Relaxed crystal structures

Sc16W15N48S (R3), relaxed in r2SCANh:
{"group": "R3", "cell": {"a": 10.594, "c": 28.56}, "sites": [["Sc", "3a", 0, 0, 0], ["Sc", "3a", 0, 0, 0.2461], ["Sc", "3a", 0, 0, 0.4935], ["Sc", "3a", 0, 0, 0.7479], ["Sc", "9b", 0.0017, 0.4963, 0.2474], ["Sc", "9b", 0.1646, 0.8263, 0.3307], ["Sc", "9b", 0.1665, 0.3367, 0.8307], ["Sc", "9b", 0.1699, 0.8282, 0.0825], ["W", "3a", 0, 0, 0.1368], ["W", "3a", 0, 0, 0.6373], ["W", "3a", 0, 0, 0.8872], ["W", "9b", 0.0003, 0.4975, 0.3882], ["W", "9b", 0.0009, 0.5039, 0.8879], ["W", "9b", 0.0066, 0.506, 0.6375], ["W", "9b", 0.1677, 0.8295, 0.4716], ["N", "9b", 0.002, 0.3076, 0.2775], ["N", "9b", 0.0036, 0.8101, 0.2772], ["N", "9b", 0.0052, 0.6963, 0.0267], ["N", "9b", 0.0053, 0.8134, 0.7756], ["N", "9b", 0.0067, 0.3124, 0.7754], ["N", "9b", 0.007, 0.6919, 0.5272], ["N", "9b", 0.0077, 0.2007, 0.0255], ["N", "9b", 0.0217, 0.861, 0.9426], ["N", "9b", 0.0226, 0.8497, 0.4477], ["N", "9b", 0.026, 0.1633, 0.1925], ["N", "9b", 0.0261, 0.1643, 0.692], ["N", "9b", 0.1406, 0.4734, 0.1936], ["N", "9b", 0.1487, 0.0132, 0.3601], ["N", "9b", 0.1685, 0.1456, 0.1089], ["N", "9b", 0.1693, 0.0237, 0.86], ["N", "9b", 0.1694, 0.1442, 0.6095], ["S", "3a", 0, 0, 0.3624]]}

Sc16W15N48Te (R3), relaxed in r2SCANh:
{"group": "R3", "cell": {"a": 10.626, "c": 28.248}, "sites": [["Sc", "3a", 0, 0, 0], ["Sc", "3a", 0, 0, 0.2476], ["Sc", "3a", 0, 0, 0.4967], ["Sc", "3a", 0, 0, 0.7467], ["Sc", "9b", 0.0013, 0.5021, 0.9984], ["Sc", "9b", 0.0049, 0.5002, 0.2473], ["Sc", "9b", 0.1664, 0.3357, 0.8313], ["Sc", "9b", 0.1656, 0.8302, 0.0818], ["W", "3a", 0, 0, 0.1368], ["W", "3a", 0, 0, 0.388], ["W", "3a", 0, 0, 0.6372], ["W", "9b", 0.0004, 0.5024, 0.887], ["W", "9b", 0.1649, 0.3341, 0.7203], ["W", "9b", 0.1658, 0.3337, 0.9707], ["W", "9b", 0.169, 0.3392, 0.4708], ["N", "9b", 0.0006, 0.1925, 0.5256], ["N", "9b", 0.0018, 0.3064, 0.2756], ["N", "9b", 0.0017, 0.6938, 0.0255], ["N", "9b", 0.0032, 0.8089, 0.2758], ["N", "9b", 0.0033, 0.8106, 0.775], ["N", "9b", 0.0042, 0.3097, 0.7749], ["N", "9b", 0.0038, 0.6928, 0.5252], ["N", "9b", 0.005, 0.1953, 0.0251], ["N", "9b", 0.0201, 0.8597, 0.9417], ["N", "9b", 0.0231, 0.1635, 0.6918], ["N", "9b", 0.0254, 0.1628, 0.192], ["N", "9b", 0.0256, 0.8607, 0.4426], ["N", "9b", 0.1703, 0.0294, 0.3588], ["N", "9b", 0.1697, 0.1419, 0.1081], ["N", "9b", 0.1709, 0.1405, 0.6087], ["N", "9b", 0.1794, 0.4866, 0.5265], ["Te", "3a", 0, 0, 0.8904]]}

Sc15W16SbN48 (R3), relaxed in r2SCANh:
{"group": "R3", "cell": {"a": 10.642, "c": 28.283}, "sites": [["Sc", "3a", 0, 0, 0], ["Sc", "3a", 0, 0, 0.2503], ["Sc", "3a", 0, 0, 0.5015], ["Sc", "9b", 0.0002, 0.5001, 0.0001], ["Sc", "9b", 0.0005, 0.5002, 0.2501], ["Sc", "9b", 0.0028, 0.5019, 0.75], ["Sc", "9b", 0.1659, 0.8321, 0.8331], ["W", "3a", 0, 0, 0.1103], ["W", "3a", 0, 0, 0.361], ["W", "3a", 0, 0, 0.6119], ["W", "3a", 0, 0, 0.861], ["W", "9b", 0.0005, 0.4999, 0.8611], ["W", "9b", 0.0059, 0.5009, 0.1107], ["W", "9b", 0.1664, 0.8329, 0.9439], ["W", "9b", 0.1684, 0.3371, 0.6936], ["Sb", "3a", 0, 0, 0.7499], ["N", "9b", 0.0264, 0.1695, 0.8887], ["N", "9b", 0.0273, 0.1685, 0.39], ["N", "9b", 0.0269, 0.6692, 0.3889], ["N", "9b", 0.0274, 0.8572, 0.1391], ["N", "9b", 0.0278, 0.3583, 0.6386], ["N", "9b", 0.0275, 0.671, 0.8888], ["N", "9b", 0.0275, 0.8575, 0.6398], ["N", "9b", 0.0289, 0.3577, 0.14], ["N", "9b", 0.13, 0.46, 0.3892], ["N", "9b", 0.1429, 0.4728, 0.8893], ["N", "9b", 0.1432, 0.6701, 0.6387], ["N", "9b", 0.1438, 0.6702, 0.1396], ["N", "9b", 0.16, 0.0225, 0.0559], ["N", "9b", 0.1631, 0.1396, 0.8041], ["N", "9b", 0.1642, 0.0255, 0.5566], ["N", "9b", 0.1636, 0.1394, 0.3059]]}

BiSc15W16N48 (R3), relaxed in r2SCANh:
{"group": "R3", "cell": {"a": 10.658, "c": 28.288}, "sites": [["Bi", "3a", 0, 0, 0], ["Sc", "3a", 0, 0, 0.2426], ["Sc", "3a", 0, 0, 0.4935], ["Sc", "3a", 0, 0, 0.7443], ["Sc", "9b", 0, 0.4997, 0.4937], ["Sc", "9b", 0.0006, 0.5008, 0.2435], ["Sc", "9b", 0.1662, 0.3351, 0.077], ["Sc", "9b", 0.1668, 0.3345, 0.3267], ["W", "3a", 0, 0, 0.1319], ["W", "3a", 0, 0, 0.3826], ["W", "3a", 0, 0, 0.633], ["W", "3a", 0, 0, 0.8827], ["W", "9b", 0.0001, 0.4994, 0.8826], ["W", "9b", 0.0006, 0.5011, 0.1332], ["W", "9b", 0.0067, 0.504, 0.3835], ["W", "9b", 0.1679, 0.3378, 0.9657], ["N", "9b", 0.0024, 0.3075, 0.7722], ["N", "9b", 0.0018, 0.6945, 0.0208], ["N", "9b", 0.0035, 0.6941, 0.5214], ["N", "9b", 0.0035, 0.1941, 0.521], ["N", "9b", 0.0043, 0.213, 0.0219], ["N", "9b", 0.0043, 0.8119, 0.2709], ["N", "9b", 0.0048, 0.3092, 0.2704], ["N", "9b", 0.0045, 0.8098, 0.7715], ["N", "9b", 0.0221, 0.1589, 0.688], ["N", "9b", 0.0243, 0.8606, 0.438], ["N", "9b", 0.0255, 0.1643, 0.187], ["N", "9b", 0.027, 0.8591, 0.9372], ["N", "9b", 0.1676, 0.0268, 0.3538], ["N", "9b", 0.1695, 0.0272, 0.8547], ["N", "9b", 0.169, 0.1424, 0.1035], ["N", "9b", 0.17, 0.1428, 0.6046]]}

Sc16W16PN47 (P1), relaxed in r2SCANh:
{"group": "P1", "cell": {"a": 10.636, "b": 10.629, "c": 11.193, "alpha": 64.38, "beta": 86.4, "gamma": 118.79}, "sites": [["Sc", "1a", 0.0001, 0.0003, 0.4996], ["Sc", "1a", 0.213, -0.0192, 0.2464], ["Sc", "1a", -0.0206, -0.0039, 0.9992], ["Sc", "1a", 0.2224, -0.0155, 0.7434], ["Sc", "1a", -0.0241, 0.4907, 0.5025], ["Sc", "1a", 0.2144, 0.4924, 0.2472], ["Sc", "1a", -0.0158, 0.4974, 0.9994], ["Sc", "1a", 0.2172, 0.4746, 0.7536], ["Sc", "1a", 0.5158, 0.0004, 0.505], ["Sc", "1a", 0.7166, -0.0181, 0.2525], ["Sc", "1a", 0.4795, -0.0044, 1.0038], ["Sc", "1a", 0.7218, -0.0171, 0.7526], ["Sc", "1a", 0.4778, 0.4973, 0.5064], ["Sc", "1a", 0.7264, 0.4872, 0.2469], ["Sc", "1a", 0.4832, 0.5008, 0.9939], ["Sc", "1a", 0.7164, 0.4792, 0.7546], ["W", "1a", 0.3685, 0.7666, 0.3342], ["W", "1a", 0.1149, 0.2609, 0.0826], ["W", "1a", 0.3709, 0.7638, 0.8341], ["W", "1a", 0.1172, 0.2648, 0.5814], ["W", "1a", 0.3846, 0.3155, 0.3137], ["W", "1a", 0.1181, 0.7669, 0.0777], ["W", "1a", 0.3698, 0.2641, 0.8331], ["W", "1a", 0.115, 0.744, 0.5922], ["W", "1a", 0.8688, 0.7657, 0.3301], ["W", "1a", 0.6169, 0.2661, 0.0839], ["W", "1a", 0.8723, 0.7655, 0.8326], ["W", "1a", 0.62, 0.267, 0.582], ["W", "1a", 0.8712, 0.2675, 0.3301], ["W", "1a", 0.6202, 0.7715, 0.0774], ["W", "1a", 0.8676, 0.266, 0.8335], ["W", "1a", 0.624, 0.7605, 0.5834], ["P", "1a", 0.3112, 0.0454, 0.4344], ["N", "1a", -0.0083, 0.8531, 0.4151], ["N", "1a", 0.1821, 0.7401, 0.4208], ["N", "1a", 0.2455, 0.2353, 0.1689], ["N", "1a", 0.4416, 0.0524, 0.1696], ["N", "1a", 0.0469, 0.86, 0.1627], ["N", "1a", 0.3067, 0.0437, 0.9234], ["N", "1a", 0.0024, 0.858, 0.9146], ["N", "1a", 0.1898, 0.7502, 0.9132], ["N", "1a", 0.2479, 0.237, 0.6719], ["N", "1a", 0.4494, 0.051, 0.6645], ["N", "1a", 0.0499, 0.8526, 0.6688], ["N", "1a", 0.3056, 0.5462, 0.4251], ["N", "1a", -0.0025, 0.3569, 0.4155], ["N", "1a", 0.1888, 0.263, 0.4097], ["N", "1a", 0.247, 0.7423, 0.1721], ["N", "1a", 0.4378, 0.5532, 0.1601], ["N", "1a", 0.0499, 0.3605, 0.166], ["N", "1a", 0.3036, 0.5415, 0.9266], ["N", "1a", -0.0049, 0.3497, 0.9193], ["N", "1a", 0.1867, 0.2445, 0.9166], ["N", "1a", 0.2392, 0.7146, 0.6862], ["N", "1a", 0.4446, 0.5493, 0.6699], ["N", "1a", 0.0493, 0.358, 0.6671], ["N", "1a", 0.7964, 0.0422, 0.4266], ["N", "1a", 0.4967, 0.8529, 0.418], ["N", "1a", 0.6861, 0.7475, 0.4163], ["N", "1a", 0.7457, 0.2364, 0.1753], ["N", "1a", 0.9391, 0.0471, 0.1663], ["N", "1a", 0.5496, 0.8603, 0.1667], ["N", "1a", 0.8009, 0.0404, 0.9243], ["N", "1a", 0.4975, 0.8556, 0.9181], ["N", "1a", 0.69, 0.7492, 0.9139], ["N", "1a", 0.7463, 0.2332, 0.6734], ["N", "1a", 0.9457, 0.0484, 0.6639], ["N", "1a", 0.5546, 0.8528, 0.6747], ["N", "1a", 0.8064, 0.5444, 0.422], ["N", "1a", 0.5084, 0.3776, 0.4073], ["N", "1a", 0.6931, 0.2572, 0.4124], ["N", "1a", 0.7438, 0.7363, 0.1705], ["N", "1a", 0.9472, 0.5511, 0.1633], ["N", "1a", 0.558, 0.3738, 0.1585], ["N", "1a", 0.8075, 0.5441, 0.9246], ["N", "1a", 0.497, 0.3531, 0.918], ["N", "1a", 0.6865, 0.2451, 0.919], ["N", "1a", 0.7507, 0.7317, 0.675], ["N", "1a", 0.9317, 0.5347, 0.6715], ["N", "1a", 0.551, 0.3606, 0.6666]]}

Sc16W15MoN48 (R3), relaxed in r2SCANh:
{"group": "R3", "cell": {"a": 10.614, "c": 28.312}, "sites": [["Sc", "3a", 0, 0, 0], ["Sc", "3a", 0, 0, 0.249], ["Sc", "3a", 0, 0, 0.4988], ["Sc", "3a", 0, 0, 0.7491], ["Sc", "9b", 0.0003, 0.4998, 0.9992], ["Sc", "9b", 0.0004, 0.501, 0.4993], ["Sc", "9b", 0.0006, 0.5004, 0.7489], ["Sc", "9b", 0.1664, 0.3336, 0.5827], ["W", "3a", 0, 0, 0.3597], ["W", "3a", 0, 0, 0.6098], ["W", "3a", 0, 0, 0.8597], ["W", "9b", 0.0003, 0.5004, 0.3598], ["W", "9b", 0, 0.5003, 0.6097], ["W", "9b", 0.1665, 0.3335, 0.443], ["W", "9b", 0.1673, 0.3346, 0.1931], ["Mo", "3a", 0, 0, 0.1111], ["N", "9b", 0.0263, 0.1688, 0.1381], ["N", "9b", 0.0269, 0.1699, 0.638], ["N", "9b", 0.0274, 0.357, 0.3881], ["N", "9b", 0.0273, 0.3574, 0.888], ["N", "9b", 0.0273, 0.6704, 0.638], ["N", "9b", 0.0269, 0.8571, 0.3881], ["N", "9b", 0.0272, 0.8572, 0.8881], ["N", "9b", 0.0278, 0.6702, 0.138], ["N", "9b", 0.1424, 0.4729, 0.6381], ["N", "9b", 0.1425, 0.6698, 0.8879], ["N", "9b", 0.1426, 0.4721, 0.1381], ["N", "9b", 0.1432, 0.6704, 0.3882], ["N", "9b", 0.1633, 0.0242, 0.3047], ["N", "9b", 0.1634, 0.0242, 0.8049], ["N", "9b", 0.1629, 0.1392, 0.5548], ["N", "9b", 0.1646, 0.1407, 0.0544]]}

LaSc15W16N48 (R3), relaxed in r2SCANh:
{"group": "R3", "cell": {"a": 10.675, "c": 28.208}, "sites": [["La", "3a", 0, 0, 0], ["Sc", "3a", 0, 0, 0.2342], ["Sc", "3a", 0, 0, 0.4847], ["Sc", "3a", 0, 0, 0.7359], ["Sc", "9b", 0.0012, 0.4997, 0.4852], ["Sc", "9b", 0.1662, 0.3369, 0.0681], ["Sc", "9b", 0.1661, 0.8319, 0.5681], ["Sc", "9b", 0.1663, 0.8328, 0.3173], ["W", "3a", 0, 0, 0.123], ["W", "3a", 0, 0, 0.3735], ["W", "3a", 0, 0, 0.6236], ["W", "3a", 0, 0, 0.8747], ["W", "9b", 0.0003, 0.4993, 0.8735], ["W", "9b", 0.0006, 0.5017, 0.1245], ["W", "9b", 0.0098, 0.5042, 0.3746], ["W", "9b", 0.1666, 0.3366, 0.9563], ["N", "9b", 0.0005, 0.6969, 0.0114], ["N", "9b", 0.0027, 0.3068, 0.7637], ["N", "9b", 0.0034, 0.6942, 0.5121], ["N", "9b", 0.0036, 0.1942, 0.5119], ["N", "9b", 0.0049, 0.2199, 0.013], ["N", "9b", 0.0052, 0.8101, 0.7626], ["N", "9b", 0.0045, 0.8119, 0.2617], ["N", "9b", 0.0061, 0.3099, 0.2611], ["N", "9b", 0.0207, 0.1569, 0.6788], ["N", "9b", 0.0248, 0.8608, 0.429], ["N", "9b", 0.0257, 0.1643, 0.1777], ["N", "9b", 0.0301, 0.8607, 0.9276], ["N", "9b", 0.1665, 0.0263, 0.3446], ["N", "9b", 0.1669, 0.1413, 0.0932], ["N", "9b", 0.1695, 0.0277, 0.846], ["N", "9b", 0.1697, 0.1432, 0.5953]]}

Sc15InW16N48 (R3), relaxed in r2SCANh:
{"group": "R3", "cell": {"a": 10.62, "c": 28.331}, "sites": [["Sc", "3a", 0, 0, 0], ["Sc", "3a", 0, 0, 0.2505], ["Sc", "3a", 0, 0, 0.501], ["Sc", "9b", 0.0003, 0.5, 0.2507], ["Sc", "9b", 0.0007, 0.4987, 0.5007], ["Sc", "9b", 0.1652, 0.3336, 0.0838], ["Sc", "9b", 0.1662, 0.3334, 0.334], ["In", "3a", 0, 0, 0.7541], ["W", "3a", 0, 0, 0.14], ["W", "3a", 0, 0, 0.39], ["W", "3a", 0, 0, 0.6399], ["W", "3a", 0, 0, 0.89], ["W", "9b", 0.0007, 0.5007, 0.8901], ["W", "9b", 0.0023, 0.5035, 0.1404], ["W", "9b", 0.1663, 0.3336, 0.9733], ["W", "9b", 0.1658, 0.8309, 0.7231], ["N", "9b", 0.0022, 0.1946, 0.7795], ["N", "9b", 0.0024, 0.3082, 0.5287], ["N", "9b", 0.0028, 0.694, 0.2784], ["N", "9b", 0.0037, 0.1942, 0.2782], ["N", "9b", 0.0035, 0.3093, 0.0285], ["N", "9b", 0.0039, 0.6944, 0.7779], ["N", "9b", 0.0041, 0.8093, 0.5283], ["N", "9b", 0.0039, 0.8106, 0.0281], ["N", "9b", 0.0241, 0.1628, 0.4451], ["N", "9b", 0.0239, 0.1637, 0.9449], ["N", "9b", 0.0237, 0.8606, 0.195], ["N", "9b", 0.025, 0.859, 0.6941], ["N", "9b", 0.1702, 0.0275, 0.1117], ["N", "9b", 0.1699, 0.0276, 0.6115], ["N", "9b", 0.1701, 0.1426, 0.3617], ["N", "9b", 0.1698, 0.143, 0.8618]]}

LuSc15W16N48 (R3), relaxed in r2SCANh:
{"group": "R3", "cell": {"a": 10.634, "c": 28.274}, "sites": [["Lu", "3a", 0, 0, 0], ["Sc", "3a", 0, 0, 0.2451], ["Sc", "3a", 0, 0, 0.4955], ["Sc", "3a", 0, 0, 0.7459], ["Sc", "9b", 0.0004, 0.4998, 0.4956], ["Sc", "9b", 0.1658, 0.3341, 0.0788], ["Sc", "9b", 0.1664, 0.8328, 0.5788], ["Sc", "9b", 0.1666, 0.3336, 0.3286], ["W", "3a", 0, 0, 0.1345], ["W", "3a", 0, 0, 0.3847], ["W", "3a", 0, 0, 0.6348], ["W", "3a", 0, 0, 0.8851], ["W", "9b", 0.0004, 0.5009, 0.1351], ["W", "9b", 0.0034, 0.502, 0.3851], ["W", "9b", 0.1663, 0.3334, 0.218], ["W", "9b", 0.1672, 0.335, 0.9679], ["N", "9b", 0.0028, 0.3082, 0.7737], ["N", "9b", 0.0033, 0.6941, 0.5231], ["N", "9b", 0.0025, 0.6946, 0.0228], ["N", "9b", 0.0035, 0.1941, 0.523], ["N", "9b", 0.0039, 0.2028, 0.0237], ["N", "9b", 0.0042, 0.3095, 0.2728], ["N", "9b", 0.0038, 0.8105, 0.2729], ["N", "9b", 0.0042, 0.8096, 0.7732], ["N", "9b", 0.023, 0.1612, 0.6898], ["N", "9b", 0.0241, 0.8607, 0.4398], ["N", "9b", 0.0246, 0.1638, 0.1894], ["N", "9b", 0.0259, 0.8603, 0.9395], ["N", "9b", 0.1689, 0.027, 0.3562], ["N", "9b", 0.169, 0.1423, 0.1058], ["N", "9b", 0.1698, 0.0275, 0.8566], ["N", "9b", 0.1699, 0.1428, 0.6064]]}

Sc15W16SbN48 (P1), no spin, relaxed in r2SCANh:
{"group": "P1", "cell": {"a": 10.623, "b": 10.616, "c": 11.166, "alpha": 63.74, "beta": 87.21, "gamma": 119.08}, "sites": [["Sc", "1a", 0.0001, 0.0003, 0.4996], ["Sc", "1a", 0.2404, -0.0112, 0.2493], ["Sb", "1a", 0.0132, 0.0113, 0.9965], ["Sc", "1a", 0.2399, -0.0128, 0.7473], ["Sc", "1a", 0.0013, 0.4999, 0.4996], ["Sc", "1a", 0.2389, 0.4872, 0.2535], ["Sc", "1a", -0.0035, 0.4972, 0.9995], ["Sc", "1a", 0.2369, 0.487, 0.7504], ["Sc", "1a", 0.5003, 0.0001, 0.5], ["Sc", "1a", 0.7398, -0.0089, 0.2492], ["Sc", "1a", 0.5098, 0.0036, 0.9994], ["Sc", "1a", 0.7382, -0.011, 0.7524], ["Sc", "1a", 0.5004, 0.5013, 0.4987], ["Sc", "1a", 0.7391, 0.4877, 0.2497], ["Sc", "1a", 0.5035, 0.5025, 0.9998], ["Sc", "1a", 0.7411, 0.4938, 0.7487], ["W", "1a", 0.3904, 0.7717, 0.3319], ["W", "1a", 0.1419, 0.2756, 0.0816], ["W", "1a", 0.3903, 0.7702, 0.8309], ["W", "1a", 0.135, 0.2657, 0.5849], ["W", "1a", 0.3892, 0.2713, 0.3324], ["W", "1a", 0.1398, 0.7651, 0.0783], ["W", "1a", 0.3965, 0.2736, 0.8283], ["W", "1a", 0.1367, 0.7687, 0.5797], ["W", "1a", 0.8873, 0.7708, 0.3326], ["W", "1a", 0.6358, 0.2701, 0.0801], ["W", "1a", 0.8913, 0.7725, 0.8294], ["W", "1a", 0.6364, 0.2691, 0.5793], ["W", "1a", 0.89, 0.2725, 0.3311], ["W", "1a", 0.6355, 0.7657, 0.0835], ["W", "1a", 0.8852, 0.2753, 0.8289], ["W", "1a", 0.6357, 0.7691, 0.5813], ["N", "1a", 0.3262, 0.0486, 0.4229], ["N", "1a", 0.0203, 0.8622, 0.4144], ["N", "1a", 0.2076, 0.7528, 0.414], ["N", "1a", 0.2676, 0.24, 0.1754], ["N", "1a", 0.4623, 0.0527, 0.1663], ["N", "1a", 0.0748, 0.8731, 0.1569], ["N", "1a", 0.3303, 0.0506, 0.9211], ["N", "1a", 0.0239, 0.8521, 0.9152], ["N", "1a", 0.2085, 0.7501, 0.9156], ["N", "1a", 0.2673, 0.2389, 0.6745], ["N", "1a", 0.4629, 0.0527, 0.666], ["N", "1a", 0.072, 0.8659, 0.6626], ["N", "1a", 0.3239, 0.5477, 0.4249], ["N", "1a", 0.0182, 0.3574, 0.4186], ["N", "1a", 0.2083, 0.2507, 0.4177], ["N", "1a", 0.2672, 0.7389, 0.1742], ["N", "1a", 0.4595, 0.5511, 0.1671], ["N", "1a", 0.0727, 0.3669, 0.166], ["N", "1a", 0.3243, 0.5461, 0.9246], ["N", "1a", 0.018, 0.3589, 0.9159], ["N", "1a", 0.2174, 0.2592, 0.916], ["N", "1a", 0.2668, 0.7401, 0.6717], ["N", "1a", 0.4624, 0.5538, 0.6652], ["N", "1a", 0.0702, 0.3621, 0.6674], ["N", "1a", 0.8253, 0.049, 0.4211], ["N", "1a", 0.5197, 0.8598, 0.4177], ["N", "1a", 0.7093, 0.7521, 0.4158], ["N", "1a", 0.768, 0.2424, 0.1712], ["N", "1a", 0.9627, 0.0559, 0.1624], ["N", "1a", 0.5703, 0.8635, 0.1687], ["N", "1a", 0.7991, 0.0482, 0.9229], ["N", "1a", 0.5138, 0.8543, 0.9195], ["N", "1a", 0.7111, 0.7547, 0.9179], ["N", "1a", 0.7684, 0.2441, 0.6695], ["N", "1a", 0.9606, 0.0498, 0.6693], ["N", "1a", 0.5719, 0.8656, 0.6658], ["N", "1a", 0.8289, 0.5505, 0.421], ["N", "1a", 0.5199, 0.3599, 0.4174], ["N", "1a", 0.7083, 0.252, 0.415], ["N", "1a", 0.76, 0.7324, 0.1805], ["N", "1a", 0.9625, 0.5515, 0.1675], ["N", "1a", 0.5712, 0.366, 0.1656], ["N", "1a", 0.8226, 0.5472, 0.9233], ["N", "1a", 0.521, 0.3629, 0.9163], ["N", "1a", 0.7063, 0.2583, 0.9138], ["N", "1a", 0.7673, 0.7419, 0.6722], ["N", "1a", 0.9616, 0.5525, 0.6653], ["N", "1a", 0.574, 0.3686, 0.663]]}
